Relaxed structures from a DFT study of CH4 adsorbed on Rh(111)

They can include metastable forms and reference structures, such as a clean host or a free molecule. Learned potentials proposed many of the starting structures, and made any amorphous part.

A slab (CH4Rh64), relaxed in rev-vdW-DF2 with the first 32 atoms held:
69
Lattice="10.7803 0 0 -5.3901 9.336 0 0 0 25" pbc="T T F"
Rh 0 1.556 6
Rh 2.695 1.556 6
Rh 5.39 1.556 6
Rh 8.085 1.556 6
Rh -1.347 3.89 6
Rh 1.347 3.89 6
Rh 4.043 3.89 6
Rh 6.738 3.89 6
Rh -2.695 6.224 6
Rh 0 6.224 6
Rh 2.695 6.224 6
Rh 5.39 6.224 6
Rh -4.043 8.558 6
Rh -1.348 8.558 6
Rh 1.348 8.558 6
Rh 4.043 8.558 6
Rh 1.347 0.778 8.2
Rh 4.043 0.778 8.2
Rh 6.738 0.778 8.2
Rh 9.433 0.778 8.2
Rh 0 3.112 8.2
Rh 2.695 3.112 8.2
Rh 5.39 3.112 8.2
Rh 8.085 3.112 8.2
Rh -1.347 5.446 8.2
Rh 1.347 5.446 8.2
Rh 4.043 5.446 8.2
Rh 6.738 5.446 8.2
Rh -2.695 7.78 8.2
Rh 0 7.78 8.2
Rh 2.695 7.78 8.2
Rh 5.39 7.78 8.2
Rh 2.689 0.004 10.367
Rh 5.384 0.004 10.366
Rh 8.079 0.003 10.367
Rh 10.774 0.003 10.366
Rh 1.342 2.337 10.367
Rh 4.036 2.337 10.369
Rh 6.732 2.338 10.366
Rh 9.427 2.337 10.366
Rh -0.006 4.671 10.366
Rh 2.689 4.671 10.366
Rh 5.384 4.671 10.366
Rh 8.079 4.671 10.366
Rh -1.354 7.005 10.366
Rh 1.342 7.005 10.367
Rh 4.037 7.005 10.367
Rh 6.732 7.005 10.366
Rh -0.011 1.56 12.53
Rh 2.688 1.561 12.541
Rh 5.385 1.56 12.532
Rh 8.077 1.561 12.533
Rh -1.356 3.895 12.533
Rh 1.339 3.898 12.531
Rh 4.035 3.897 12.532
Rh 6.73 3.894 12.533
Rh -2.703 6.229 12.533
Rh -0.008 6.228 12.533
Rh 2.687 6.229 12.533
Rh 5.382 6.229 12.533
Rh -4.052 8.56 12.53
Rh -1.354 8.56 12.531
Rh 1.34 8.563 12.533
Rh 4.034 8.562 12.533
H 2.862 1.649 15.128
H 2.001 0.221 15.791
H 1.224 1.838 15.837
C 2.175 1.297 15.917
H 2.636 1.49 16.894

A slab (CH4Rh64), relaxed in rev-vdW-DF2 with the first 32 atoms held:
69
Lattice="10.7803 0 0 -5.3901 9.336 0 0 0 25" pbc="T T F"
Rh 0 1.556 6
Rh 2.695 1.556 6
Rh 5.39 1.556 6
Rh 8.085 1.556 6
Rh -1.347 3.89 6
Rh 1.347 3.89 6
Rh 4.043 3.89 6
Rh 6.738 3.89 6
Rh -2.695 6.224 6
Rh 0 6.224 6
Rh 2.695 6.224 6
Rh 5.39 6.224 6
Rh -4.043 8.558 6
Rh -1.348 8.558 6
Rh 1.348 8.558 6
Rh 4.043 8.558 6
Rh 1.347 0.778 8.2
Rh 4.043 0.778 8.2
Rh 6.738 0.778 8.2
Rh 9.433 0.778 8.2
Rh 0 3.112 8.2
Rh 2.695 3.112 8.2
Rh 5.39 3.112 8.2
Rh 8.085 3.112 8.2
Rh -1.347 5.446 8.2
Rh 1.347 5.446 8.2
Rh 4.043 5.446 8.2
Rh 6.738 5.446 8.2
Rh -2.695 7.78 8.2
Rh 0 7.78 8.2
Rh 2.695 7.78 8.2
Rh 5.39 7.78 8.2
Rh 2.689 0.003 10.366
Rh 5.385 0.004 10.368
Rh 8.079 0.003 10.366
Rh 10.774 0.003 10.367
Rh 1.342 2.337 10.366
Rh 4.038 2.337 10.367
Rh 6.731 2.337 10.368
Rh 9.427 2.337 10.366
Rh -0.006 4.671 10.366
Rh 2.689 4.671 10.366
Rh 5.384 4.671 10.366
Rh 8.08 4.671 10.366
Rh -1.353 7.005 10.366
Rh 1.342 7.005 10.366
Rh 4.037 7.005 10.367
Rh 6.732 7.005 10.367
Rh -0.008 1.561 12.533
Rh 2.684 1.56 12.53
Rh 5.383 1.56 12.543
Rh 8.081 1.56 12.531
Rh -1.355 3.894 12.533
Rh 1.34 3.894 12.533
Rh 4.034 3.897 12.531
Rh 6.731 3.897 12.531
Rh -2.703 6.228 12.532
Rh -0.008 6.228 12.533
Rh 2.687 6.228 12.532
Rh 5.382 6.229 12.533
Rh -4.051 8.562 12.533
Rh -1.357 8.56 12.53
Rh 1.342 8.56 12.531
Rh 4.035 8.562 12.533
H 5.63 1.425 15.08
H 3.998 1.298 15.817
C 4.987 1.763 15.913
H 4.891 2.855 15.875
H 5.455 1.459 16.858

A slab (CH4Rh64), relaxed in rev-vdW-DF2 with the first 32 atoms held:
69
Lattice="10.7803 0 0 -5.3901 9.336 0 0 0 25" pbc="T T F"
Rh 0 1.556 6
Rh 2.695 1.556 6
Rh 5.39 1.556 6
Rh 8.085 1.556 6
Rh -1.347 3.89 6
Rh 1.347 3.89 6
Rh 4.043 3.89 6
Rh 6.738 3.89 6
Rh -2.695 6.224 6
Rh 0 6.224 6
Rh 2.695 6.224 6
Rh 5.39 6.224 6
Rh -4.043 8.558 6
Rh -1.348 8.558 6
Rh 1.348 8.558 6
Rh 4.043 8.558 6
Rh 1.347 0.778 8.2
Rh 4.043 0.778 8.2
Rh 6.738 0.778 8.2
Rh 9.433 0.778 8.2
Rh 0 3.112 8.2
Rh 2.695 3.112 8.2
Rh 5.39 3.112 8.2
Rh 8.085 3.112 8.2
Rh -1.347 5.446 8.2
Rh 1.347 5.446 8.2
Rh 4.043 5.446 8.2
Rh 6.738 5.446 8.2
Rh -2.695 7.78 8.2
Rh 0 7.78 8.2
Rh 2.695 7.78 8.2
Rh 5.39 7.78 8.2
Rh 2.689 0.004 10.366
Rh 5.384 0.004 10.366
Rh 8.08 0.003 10.367
Rh 10.774 0.003 10.368
Rh 1.342 2.337 10.366
Rh 4.037 2.337 10.366
Rh 6.732 2.337 10.366
Rh 9.427 2.337 10.366
Rh -0.006 4.672 10.367
Rh 2.689 4.671 10.366
Rh 5.384 4.671 10.366
Rh 8.079 4.672 10.367
Rh -1.353 7.005 10.367
Rh 1.342 7.005 10.366
Rh 4.037 7.006 10.369
Rh 6.732 7.006 10.366
Rh -0.007 1.563 12.53
Rh 2.687 1.561 12.533
Rh 5.382 1.56 12.533
Rh 8.076 1.564 12.53
Rh -1.355 3.895 12.533
Rh 1.34 3.894 12.533
Rh 4.035 3.895 12.533
Rh 6.73 3.894 12.533
Rh -2.703 6.228 12.533
Rh -0.008 6.228 12.533
Rh 2.686 6.226 12.531
Rh 5.384 6.226 12.531
Rh -4.047 8.562 12.531
Rh -1.355 8.563 12.533
Rh 1.337 8.562 12.531
Rh 4.035 8.562 12.543
H 4.237 8.395 15.085
H 9.197 0.637 15.825
H 2.633 8.616 15.859
C 3.694 8.886 15.912
H 4.122 8.539 16.862

A slab (CH4Rh64), relaxed in rev-vdW-DF2 with the first 32 atoms held:
69
Lattice="10.7803 0 0 -5.3901 9.336 0 0 0 25" pbc="T T F"
Rh 0 1.556 6
Rh 2.695 1.556 6
Rh 5.39 1.556 6
Rh 8.085 1.556 6
Rh -1.347 3.89 6
Rh 1.347 3.89 6
Rh 4.043 3.89 6
Rh 6.738 3.89 6
Rh -2.695 6.224 6
Rh 0 6.224 6
Rh 2.695 6.224 6
Rh 5.39 6.224 6
Rh -4.043 8.558 6
Rh -1.348 8.558 6
Rh 1.348 8.558 6
Rh 4.043 8.558 6
Rh 1.347 0.778 8.2
Rh 4.043 0.778 8.2
Rh 6.738 0.778 8.2
Rh 9.433 0.778 8.2
Rh 0 3.112 8.2
Rh 2.695 3.112 8.2
Rh 5.39 3.112 8.2
Rh 8.085 3.112 8.2
Rh -1.347 5.446 8.2
Rh 1.347 5.446 8.2
Rh 4.043 5.446 8.2
Rh 6.738 5.446 8.2
Rh -2.695 7.78 8.2
Rh 0 7.78 8.2
Rh 2.695 7.78 8.2
Rh 5.39 7.78 8.2
Rh 2.689 0.004 10.368
Rh 5.384 0.004 10.366
Rh 8.079 0.003 10.367
Rh 10.775 0.003 10.366
Rh 1.343 2.337 10.368
Rh 4.036 2.337 10.369
Rh 6.732 2.338 10.366
Rh 9.427 2.337 10.366
Rh -0.006 4.671 10.366
Rh 2.689 4.671 10.366
Rh 5.384 4.671 10.366
Rh 8.079 4.671 10.366
Rh -1.353 7.005 10.366
Rh 1.342 7.005 10.367
Rh 4.037 7.005 10.367
Rh 6.732 7.005 10.366
Rh -0.011 1.56 12.53
Rh 2.688 1.561 12.542
Rh 5.385 1.56 12.531
Rh 8.077 1.561 12.532
Rh -1.355 3.895 12.533
Rh 1.339 3.898 12.531
Rh 4.036 3.897 12.531
Rh 6.73 3.895 12.533
Rh -2.703 6.229 12.533
Rh -0.008 6.228 12.533
Rh 2.687 6.229 12.533
Rh 5.382 6.229 12.533
Rh -4.052 8.56 12.53
Rh -1.353 8.56 12.531
Rh 1.34 8.562 12.533
Rh 4.035 8.562 12.533
H 2.919 1.682 15.094
H 2.153 0.241 15.841
C 2.279 1.328 15.921
H 1.301 1.82 15.858
H 2.766 1.581 16.871

A slab (CH4Rh64), relaxed in rev-vdW-DF2 with the first 32 atoms held:
69
Lattice="10.7803 0 0 -5.3901 9.336 0 0 0 25" pbc="T T F"
Rh 0 1.556 6
Rh 2.695 1.556 6
Rh 5.39 1.556 6
Rh 8.085 1.556 6
Rh -1.347 3.89 6
Rh 1.347 3.89 6
Rh 4.043 3.89 6
Rh 6.738 3.89 6
Rh -2.695 6.224 6
Rh 0 6.224 6
Rh 2.695 6.224 6
Rh 5.39 6.224 6
Rh -4.043 8.558 6
Rh -1.348 8.558 6
Rh 1.348 8.558 6
Rh 4.043 8.558 6
Rh 1.347 0.778 8.2
Rh 4.043 0.778 8.2
Rh 6.738 0.778 8.2
Rh 9.433 0.778 8.2
Rh 0 3.112 8.2
Rh 2.695 3.112 8.2
Rh 5.39 3.112 8.2
Rh 8.085 3.112 8.2
Rh -1.347 5.446 8.2
Rh 1.347 5.446 8.2
Rh 4.043 5.446 8.2
Rh 6.738 5.446 8.2
Rh -2.695 7.78 8.2
Rh 0 7.78 8.2
Rh 2.695 7.78 8.2
Rh 5.39 7.78 8.2
Rh 2.689 0.004 10.367
Rh 5.384 0.003 10.366
Rh 8.08 0.003 10.367
Rh 10.775 0.003 10.366
Rh 1.343 2.337 10.368
Rh 4.037 2.337 10.367
Rh 6.732 2.338 10.366
Rh 9.427 2.337 10.366
Rh -0.006 4.671 10.366
Rh 2.689 4.671 10.366
Rh 5.384 4.671 10.366
Rh 8.08 4.671 10.366
Rh -1.353 7.005 10.366
Rh 1.342 7.005 10.367
Rh 4.037 7.005 10.367
Rh 6.732 7.005 10.366
Rh -0.01 1.56 12.532
Rh 2.687 1.561 12.54
Rh 5.385 1.56 12.53
Rh 8.078 1.561 12.533
Rh -1.355 3.895 12.533
Rh 1.339 3.897 12.532
Rh 4.036 3.897 12.531
Rh 6.73 3.894 12.533
Rh -2.703 6.229 12.533
Rh -0.008 6.228 12.533
Rh 2.687 6.229 12.533
Rh 5.382 6.229 12.533
Rh -4.052 8.561 12.531
Rh -1.354 8.56 12.53
Rh 1.34 8.562 12.533
Rh 4.035 8.563 12.533
H 2.56 1.666 15.166
H 3.293 0.164 15.819
H 4.238 1.69 15.8
C 3.24 1.254 15.931
H 2.848 1.509 16.924
